Relaxed structures: amorphous Ti37Zr27B20Si16

A learned potential made each cell by melting and quenching, and DFT then relaxed it at 0 K.

A cell of the glass, with its volume free (20 B, 16 Si, 37 Ti and 27 Zr atoms), relaxed in r2SCAN:
100
Lattice="11.7172 0 0 0 11.7172 0 0 0 11.7172" pbc="T T T"
Si 8.663 11.505 0.201
Si 5.866 9.235 0.33
B 5.358 5.611 0.735
Ti 5.905 0.033 0.911
Ti 6.58 3.492 0.915
Ti 0.131 4.359 0.946
Ti 10.274 9.027 0.929
Zr 7.316 6.847 1.016
Si 3.61 6.821 1.073
Zr 11.227 0.24 1.369
Si 4.317 2.186 1.441
Ti 2.799 11.412 1.416
Ti 9.176 4.59 1.987
Si 11.344 6.756 2.019
Si 2.403 3.507 2.104
Ti 7.71 9.736 2.058
Ti 1.418 9.025 2.233
B 1.563 1.331 2.308
Zr 8.163 1.377 2.34
Zr 4.542 8.997 2.51
Ti 1.95 5.98 2.791
Zr 4.795 5.043 2.942
B 7.443 3.697 3.002
Ti 9.191 7.502 3.22
Si 6.439 7.492 3.424
Si 6.212 11.233 3.487
Zr 0.29 2.87 3.632
Si 10.205 0.932 3.89
Ti 1.025 11.522 3.937
Zr 6.016 2.195 4.035
Zr 10.015 10.082 3.982
B 2.544 4.07 4.089
Zr 3.25 1.637 4.173
Ti 10.708 5.391 4.273
Si 2.741 7.931 4.322
Ti 0.213 7.928 4.469
Ti 9.109 3.088 4.738
Zr 7.408 5.492 4.705
Ti 3.793 10.277 4.71
Zr 7.129 9.248 5.265
B 5.575 11.694 5.324
B 1.908 3.275 5.474
B 1.327 1.695 5.57
Ti 4.883 7.259 5.629
Zr 7.924 0.452 5.82
Zr 4.24 4.006 5.939
Zr 1.835 5.729 5.861
Ti 9.679 7.806 5.997
B 11.29 6.211 6.228
Zr 11.071 0.767 6.331
B 9.288 10.12 6.29
Si 7.126 3.197 6.406
B 0.393 7.664 6.691
Ti 11.57 3.689 6.75
B 7.458 7.138 6.814
Zr 2.087 11.25 6.793
Ti 2.579 8.464 6.887
Zr 9.092 5.189 6.982
Zr 5.057 10.18 7.209
Zr 5.168 1.425 7.269
Ti 6.096 5.379 7.382
Ti 11.249 9.609 7.365
Si 9.278 2.49 7.49
Zr 2.33 2.195 7.788
Si 9.423 11.329 7.983
Ti 8.206 9.101 8.062
Ti 5.772 7.785 8.202
B 3.64 0.028 8.646
Ti 3.369 6.323 8.612
Zr 11.469 6.423 8.596
Si 4.311 3.831 8.782
B 3.116 10.106 8.818
B 3.757 8.564 9.063
Ti 11.254 1.743 9.178
Ti 1.25 8.832 9.259
Zr 7.503 0.417 9.5
Zr 7 3.408 9.486
Ti 1.401 4.075 9.479
B 5.519 5.506 9.509
Ti 7.823 6.448 9.533
Ti 9.776 4.233 9.587
Si 10.197 8.396 9.855
Ti 5.188 10.308 9.854
Ti 1.767 11.575 9.876
Ti 10.531 10.885 10.178
Zr 4.549 1.514 10.457
B 11.58 5.069 10.605
B 11.409 3.324 10.722
Ti 5.033 7.275 10.76
Ti 7.957 9.219 10.781
B 6.314 5.292 11.062
B 8.077 4.837 11.332
Zr 3.671 4.465 11.436
Ti 3.22 9.26 11.359
B 7.199 1.596 11.537
Ti 9.328 2.478 11.531
Ti 9.903 6.299 11.541
Zr 1.243 6.918 11.463
Zr 1.539 2.04 11.625
Si 0.825 9.972 11.663

A cell of the glass, with its volume free (20 B, 16 Si, 37 Ti and 27 Zr atoms), relaxed in r2SCAN:
100
Lattice="11.6852 0 0 0 11.6852 0 0 0 11.6852" pbc="T T T"
Ti 9.763 2.347 0.154
Ti 8.165 7.138 0.196
Si 7.764 9.718 0.17
Si 3.36 9.552 0.31
B 7.117 1.975 0.401
B 5.853 3.274 0.574
Ti 2.174 5.09 0.586
Zr 1.146 7.912 0.639
Zr 10.272 9.597 1.133
Zr 4.528 7.274 1.245
Si 10.454 6.928 1.449
Ti 5.531 10.356 1.52
Ti 2.714 0.12 1.737
Zr 7.93 3.899 1.731
Zr 8.235 0.219 1.752
Ti 11.586 0.543 1.752
Si 2.228 2.783 1.888
B 0.965 10.185 2.035
Zr 5.473 1.472 2.064
Zr 11.423 4.349 2.131
Si 6.691 6.217 2.478
Zr 4.611 4.275 2.61
Si 9.799 2.079 2.831
Ti 7.548 8.849 2.849
Si 2.427 6.428 2.856
Zr 3.055 9.019 3.079
Zr 9.156 6.647 3.721
Zr 0.214 8.423 3.709
Si 4.427 11.221 3.676
Ti 0.384 2.067 3.998
Ti 3.234 1.936 4.12
Ti 1.814 4.247 4.086
Ti 10.157 11.467 4.09
B 6.82 7.257 4.258
Ti 7.705 1.901 4.389
Ti 4.751 6.725 4.425
Zr 1.673 11.317 4.442
B 5.389 2.643 4.473
Ti 9.913 3.954 4.481
Ti 7.28 11.035 4.642
Si 11.583 5.89 4.724
Si 9.361 9.105 4.819
Zr 6.9 4.765 4.902
B 9.914 1.827 5.042
Ti 5.399 9.28 5.263
B 1.701 2.723 5.838
Zr 2.384 6.31 5.838
B 9.013 0.701 5.909
Si 11.496 10.151 5.921
Ti 3.942 3.636 6.021
Zr 4.75 0.412 6.172
B 2.527 1.352 6.33
Zr 2.436 9.13 6.296
Si 6.3 2.602 6.402
Si 9.187 5.436 6.415
B 4.841 5.579 6.498
Zr 7.658 7.671 6.479
Zr 10.878 7.676 6.748
Zr 11.427 1.136 6.844
Ti 8.93 2.935 6.863
Zr 0.208 4.392 7.004
Ti 9.187 10.389 7.044
B 4.387 10.027 7.407
Ti 7.568 0.751 7.706
Zr 4.876 7.524 7.797
Zr 6.615 4.778 8.016
B 2.541 7.333 8.093
Ti 6.569 9.852 8.139
Ti 2.475 11.51 8.059
Ti 2.082 2.461 8.319
B 1.388 8.566 8.31
Ti 3.453 5.042 8.487
Ti 11.646 10.136 8.563
B 4.778 11.19 8.65
Zr 5.044 2.07 8.754
Ti 9.383 6.063 8.934
B 0.482 0.818 9.262
Ti 10.626 3.064 9.278
Si 7.152 7.308 9.304
Ti 3.234 9.391 9.298
Zr 0.458 6.797 9.419
Ti 9.158 8.887 9.611
Si 1.395 4.285 9.913
Zr 9.865 0.162 10.027
B 1.999 0.945 9.986
Ti 7.729 2.555 9.979
B 1.158 8.969 10.049
Ti 3.213 6.92 10.375
Ti 6.774 0.065 10.603
B 11.264 9.032 10.637
Ti 5.646 8.898 10.692
Zr 3.963 0.183 10.837
Si 8.516 4.708 10.884
Zr 5.794 5.366 10.952
B 10.422 7.57 11.144
B 5.653 1.982 11.161
Ti 3.686 3.219 11.192
Ti 1.03 10.908 11.206
Ti 0.85 2.232 11.358
Ti 10.944 5.106 11.359

A cell of the glass, with its volume free (20 B, 16 Si, 37 Ti and 27 Zr atoms), relaxed in r2SCAN:
100
Lattice="11.6726 0 0 0 11.6726 0 0 0 11.6726" pbc="T T T"
Zr 2.091 8.491 0.222
Ti 10.979 9.205 0.366
Si 6.981 0.986 0.581
Zr 8.495 5.311 0.644
Ti 6.322 10.027 0.609
B 4.048 10.112 0.832
Ti 2.063 11.305 0.795
Ti 11.098 0.229 0.878
Ti 5.551 5.301 0.952
Zr 9.281 2.264 1.312
Si 3.927 3.46 1.322
Ti 2.502 5.65 1.344
Ti 11.557 6.636 1.355
B 9.594 7.707 1.445
Zr 1.5 2.376 1.539
Zr 8.774 10.341 1.581
Zr 4.599 0.764 1.894
Ti 4.573 7.771 1.875
Si 11.069 4.146 1.979
Ti 6.407 2.998 2.207
Ti 7.512 7.771 2.228
Si 0.695 9.747 2.418
B 1.043 0.094 2.789
Ti 3.207 10.128 2.912
Ti 9.526 5.939 3.107
B 2.514 0.761 3.313
Ti 7.774 0.812 3.331
Ti 2.002 7.568 3.314
Ti 6.867 5.419 3.37
Ti 10.422 8.463 3.473
Ti 10.529 11.41 3.545
Ti 4.114 5.649 3.642
Zr 6.007 9.981 3.577
B 11.62 6.736 3.75
Ti 3.766 2.849 3.833
Ti 1.122 4.908 3.858
B 5.821 7.37 3.854
B 5.773 1.475 3.952
Zr 0.302 1.921 4.17
Ti 9.254 3.384 4.158
Si 8.542 10.069 4.314
Zr 1.358 10.469 4.956
B 8.158 5.08 5.118
Ti 7.753 7.643 5.075
Ti 6.74 2.909 5.316
Zr 4.266 0.35 5.416
B 6.681 0.663 5.353
Ti 10.265 5.888 5.549
Zr 4.333 8.427 5.569
Ti 0.728 7.423 5.848
Ti 9.059 1.088 5.931
B 0.726 5.065 6.005
Ti 2.892 5.855 6.113
Ti 1.911 3.153 6.177
Zr 5.987 5.624 6.162
Si 4.38 3.392 6.291
Zr 10.324 9.715 6.328
Si 10.974 3.253 6.37
Zr 7.154 10.155 6.619
Zr 0.566 0.512 7.229
B 6.441 7.771 7.227
Si 2.939 10.42 7.154
Zr 8.601 4.045 7.361
B 0.857 9.61 7.392
Zr 8.994 7.473 7.83
Zr 6.851 1.046 7.907
B 11.622 8.172 7.904
B 9.208 11.396 7.878
Si 4.618 7.068 7.994
B 4.828 11.246 8.143
Si 5.954 3.546 8.193
Zr 0.048 5.408 8.203
Zr 3.312 4.732 8.432
Ti 2.191 7.882 8.408
Zr 3.582 1.643 8.453
B 8.786 9.855 8.543
Ti 10.106 1.829 8.604
Si 1.062 2.879 8.657
Zr 5.985 9.123 9.242
Ti 11.07 10.091 9.189
Zr 6.701 5.858 9.415
Si 9.354 5.423 9.746
Zr 2.614 10.644 9.696
Si 11.331 7.626 9.9
B 3.575 8.583 9.882
Ti 8.126 2.965 10.336
Ti 0.616 1.115 10.368
Zr 8.62 11.49 10.39
Ti 5.202 0.009 10.492
Si 1.369 6.072 10.591
Zr 4.079 6.496 10.679
Zr 8.756 8.257 10.737
B 10.044 1.741 10.804
Ti 5.303 3.011 10.784
Ti 2.358 3.754 10.794
Ti 11.063 3.752 10.91
B 0.637 10.643 10.984
Si 3.22 1.449 11.16
B 4.442 9.118 11.193
Si 6.382 7.508 11.603

A cell of the glass, with its volume free (20 B, 16 Si, 37 Ti and 27 Zr atoms), relaxed in r2SCAN:
100
Lattice="11.6542 0 0 0 11.6542 0 0 0 11.6542" pbc="T T T"
Ti 10.244 2.139 0.236
Ti 1.711 6.581 0.205
Si 10.057 8.7 0.216
Ti 11.339 4.743 0.343
Ti 6.83 3.968 0.639
Si 6.595 6.771 0.726
B 6.232 9.908 0.672
Ti 3.884 10.81 0.693
Ti 4.394 5.182 0.782
B 11.241 6.989 0.755
Ti 4.188 2.248 1.231
Zr 10.891 11.109 1.156
Ti 1.487 1.096 1.306
B 7.702 1.897 1.28
Ti 9.093 6.491 1.356
Si 2.638 8.666 1.671
B 11.601 3.192 1.923
Ti 6.169 0.145 2.029
Ti 8.188 9.169 1.986
B 1.699 10.513 2.059
Ti 9.285 3.609 2.268
B 11.091 1.654 2.386
Zr 0.004 8.559 2.591
Zr 5.254 8.794 2.593
Ti 2.17 3.357 2.781
B 4.466 4.01 2.768
Zr 8.97 0.712 3.003
Zr 3.031 6.278 3.023
Zr 11.418 5.52 3.128
Ti 6.117 5.794 3.054
Ti 3.578 0.23 3.172
Zr 6.636 2.846 3.429
B 9.486 7.527 3.438
B 4.184 2.463 3.577
Ti 0.513 0.052 3.68
Si 7.087 10.451 3.975
Ti 2.704 9.496 4.143
Ti 11.076 2.75 4.371
B 8.787 2.739 4.536
Ti 7.494 7.693 4.548
B 4.995 10.213 4.561
Zr 8.778 5.178 4.725
Ti 9.479 9.738 4.665
Ti 4.146 4.318 4.994
Si 1.471 4.369 5.067
Si 0.304 9.712 5.107
Ti 10.815 7.457 5.212
Zr 2.399 1.755 5.304
B 6.05 5.639 5.26
Ti 4.725 7.693 5.285
Zr 5.428 0.964 5.454
B 1.747 11.09 5.64
Ti 8.198 0.568 5.707
Zr 1.918 6.953 5.785
Ti 6.757 9.603 6.268
Ti 3.945 10.446 6.552
B 10.623 9.327 6.688
Zr 11.136 0.115 6.844
Si 0.395 2.655 6.943
Zr 6.654 3.814 6.927
Zr 11.211 5.23 6.896
Si 6.632 6.697 6.851
B 9.162 10.169 6.9
Zr 9.346 2.579 6.979
Si 4.124 2.918 7.191
B 3.38 8.216 7.226
Ti 1.54 9.56 7.279
Ti 4.311 5.822 7.436
B 7.199 1.563 7.528
Zr 8.884 7.734 7.56
Si 11.531 7.756 7.742
Ti 2.086 4.307 7.931
Zr 2.281 0.962 8.136
Si 8.964 4.842 8.428
Zr 5.351 8.423 8.469
Zr 7.776 11.109 8.501
Zr 5.24 0.664 8.619
Ti 2.133 7.136 8.868
B 0.956 10.543 9.17
B 0.851 8.847 9.3
Zr 10.338 9.881 9.298
Ti 11.106 3.386 9.362
Si 9.807 1.042 9.507
Ti 7.751 2.619 9.605
Ti 3.112 10.115 9.577
Zr 6.784 5.836 9.731
Zr 4.814 3.317 9.847
B 1.056 5.232 9.919
Zr 10.628 6.718 10.046
Ti 3.542 5.52 10.063
Ti 0.555 0.63 10.392
Si 5.713 10.224 10.397
Si 3.177 1.053 10.704
Ti 7.654 8.531 10.772
Si 9.068 4.482 11.016
Zr 1.901 3.363 11.255
Zr 4.387 8.022 11.318
Si 6.171 1.556 11.441
Ti 1.017 9.41 11.442
Zr 8.152 11.374 11.469

A cell of the glass, with its volume free (20 B, 16 Si, 37 Ti and 27 Zr atoms), relaxed in r2SCAN:
100
Lattice="11.646 0 0 0 11.646 0 0 0 11.646" pbc="T T T"
Ti 7.872 7.636 0.051
Ti 8.487 10.226 0.063
Ti 5.374 4.695 0.162
B 10.019 2.828 0.401
Ti 0.977 7.133 1.05
Ti 2.788 9.474 1.016
Si 10.066 6.601 1.088
Ti 9.843 0.659 1.405
B 6.927 3.425 1.391
B 8.719 2.983 1.536
Si 0.745 11.085 1.504
Si 7.049 0.007 1.63
Zr 4.804 1.887 1.585
Si 6.176 6.682 1.716
Ti 10.642 9.15 1.757
Zr 0.928 2.108 1.915
Ti 6.324 9.19 1.966
Zr 2.227 4.669 2.176
Ti 3.61 7.008 2.26
Zr 10.675 4.241 2.377
Ti 8.058 4.955 2.695
Ti 7.397 2.028 3.044
Zr 5.394 4.486 3.196
Zr 2.916 11.611 3.218
Ti 11.329 6.871 3.305
Si 4.127 9.302 3.288
Zr 8.525 7.627 3.402
Ti 8.613 10.8 3.489
Zr 1.502 9.006 3.8
Ti 11.308 11.416 3.815
Ti 5.741 11.178 3.948
Ti 9.552 1.895 3.967
B 1.312 1.305 4.134
B 1.786 6.282 4.112
B 10.705 9.11 4.098
B 7.149 9.347 4.195
B 3.429 5.552 4.257
B 0.52 5.071 4.422
Zr 3.046 2.872 4.496
Zr 5.605 7.468 4.575
Si 5.569 2.041 4.749
B 7.354 5.702 4.702
Ti 0.054 2.812 4.989
Ti 7.462 3.69 5.575
B 11.427 9.87 5.612
Zr 9.906 5.061 5.671
Si 3.017 7.046 5.694
Ti 9.136 9.187 5.821
Ti 7.581 0.829 5.881
Zr 0.153 7.38 5.909
Ti 3.6 9.599 5.971
Ti 4.83 5.001 6.08
Zr 1.464 0.079 6.17
B 9.49 2.498 6.152
Ti 6.471 9.861 6.308
Ti 10.201 0.29 6.399
B 1.74 2.567 6.508
Ti 1.752 4.773 6.472
B 1.279 9.359 6.581
Ti 4.378 0.453 6.685
Ti 7.258 6.526 6.777
B 3.351 3.122 6.869
Ti 5.5 2.632 7.393
B 8.465 10.67 7.373
Si 9.614 7.325 7.544
B 6.663 4.502 7.638
Ti 4.848 7.541 7.553
Zr 11.3 2.844 7.889
Ti 10.968 9.642 7.936
Ti 8.167 2.61 8.038
Si 11.426 5.577 8.111
Zr 2.015 7.154 8.307
Si 5.055 9.957 8.44
Ti 6.734 0.208 8.533
Si 0.33 0.274 8.714
Ti 8.853 5.189 8.727
Zr 2.418 10.204 8.718
Zr 2.443 2.122 8.8
B 1.562 4.724 8.857
Zr 4.093 4.818 8.894
Zr 7.702 8.837 8.858
B 4.289 0.2 9.096
Zr 9.389 0.166 9.391
Si 6.566 3.856 9.612
Si 6.562 6.333 9.561
Si 9.731 3.014 9.996
B 9.707 9.465 10.067
Ti 4.924 2 10.193
Zr 10.699 7.395 10.202
Si 1.735 8.428 10.612
Zr 4.735 7.904 10.817
Ti 11.608 10.323 10.828
Ti 11.645 1.568 10.913
Zr 0.145 4.517 10.902
Zr 5.53 10.901 11.098
Ti 2.676 6.007 11.175
Zr 2.658 0.388 11.325
Zr 7.596 1.814 11.33
Si 2.952 3.23 11.45
Zr 8.422 4.835 11.51

A cell of the glass, with its volume free (20 B, 16 Si, 37 Ti and 27 Zr atoms), relaxed in r2SCAN:
100
Lattice="11.6931 0 0 0 11.6931 0 0 0 11.6931" pbc="T T T"
Si 4.425 10.017 0.016
Ti 7.194 9.422 0.095
Zr 9.614 11.015 0.115
Zr 5.826 0.66 0.218
B 7.998 4.001 0.701
Zr 2.574 2.344 0.943
Ti 0.525 0.029 1.097
Zr 7.197 6.48 1.149
Ti 2.161 8.594 1.303
Ti 10.067 4.568 1.366
Zr 10.642 8.398 1.633
Ti 1.49 5.601 1.738
Ti 8.815 1.919 1.879
Zr 4.274 5.26 1.862
Si 0.005 2.653 2.077
Ti 3.154 11.344 2.134
Zr 5.167 9.059 2.302
Si 7.477 11.261 2.282
B 11.22 6.275 2.403
Ti 7.105 4.184 2.743
B 3.062 7.245 2.891
Ti 8.046 8.657 2.901
Zr 5.337 1.604 3.096
Si 0.978 10.058 3.059
B 7.348 6.457 3.523
Zr 10.024 10.965 3.54
Zr 2.571 3.15 3.577
B 2.749 5.735 3.734
Ti 0.982 0.826 3.8
Si 9.289 3.81 3.823
Ti 9.54 6.345 3.86
B 4.689 11.092 3.903
Zr 0.791 7.531 4.12
Zr 0.233 4.538 4.18
Si 10.567 1.969 4.278
Zr 5.125 6.917 4.361
Ti 3.218 9.356 4.38
B 6.405 3.208 4.491
Ti 4.547 4.267 4.654
Zr 7.96 1.493 4.767
B 7.649 7.465 4.845
Zr 6.569 9.925 4.94
B 5.555 0.364 5.143
Zr 3.154 0.45 5.362
Zr 7.586 4.879 5.643
Ti 0.588 10.143 5.695
Zr 9.504 8.894 5.874
Ti 2.451 5.592 6.027
Si 10.951 6.314 6.161
Ti 10.541 0.602 6.329
Ti 1.581 2.648 6.43
Ti 10.197 3.56 6.391
Zr 5.46 2.42 6.486
Si 2.092 8.136 6.554
B 2.833 10.041 6.649
Si 5.105 5.552 6.672
Ti 4.574 8.407 6.934
Zr 7.122 7.482 7.266
B 6.495 9.718 7.302
Ti 4.767 11.169 7.292
Ti 7.749 11.474 7.384
Si 8.099 2.472 7.554
B 10.464 10.507 7.732
B 11.487 2.32 7.784
Si 3.391 1.519 8.129
Zr 0.637 4.859 8.144
Zr 1.13 11.505 8.073
Zr 11.687 8.317 8.256
Ti 3.796 4.106 8.364
B 5.286 6.324 8.458
Zr 9.394 6.278 8.456
Ti 6.836 4.562 8.62
Ti 2.962 6.627 8.608
Ti 2.943 9.248 8.941
Ti 9.99 0.844 9.008
Ti 5.989 1.616 9.089
B 4.852 7.867 9.058
Ti 8.845 9.388 9.102
Ti 10.261 3.683 9.43
Ti 5.758 9.858 9.424
B 10.953 10.483 9.41
Zr 1.275 2.311 9.68
B 4.796 5.613 9.897
Si 7.642 11.494 10.036
Ti 6.718 7.028 10.146
B 1.777 7.582 10.244
B 11.683 0.013 10.432
Si 3.978 2.502 10.436
Zr 2.785 11.686 10.634
Ti 8.19 2.401 10.663
Si 8.445 5.094 10.749
Ti 0.675 9.547 10.846
Ti 2.873 5.007 10.94
Zr 11.47 6.544 10.994
Ti 3.972 7.622 11.127
Si 9.075 7.828 11.14
Ti 5.97 3.874 11.363
Ti 10.708 1.938 11.483
Si 0.488 4.044 11.491
B 5.137 5.862 11.509
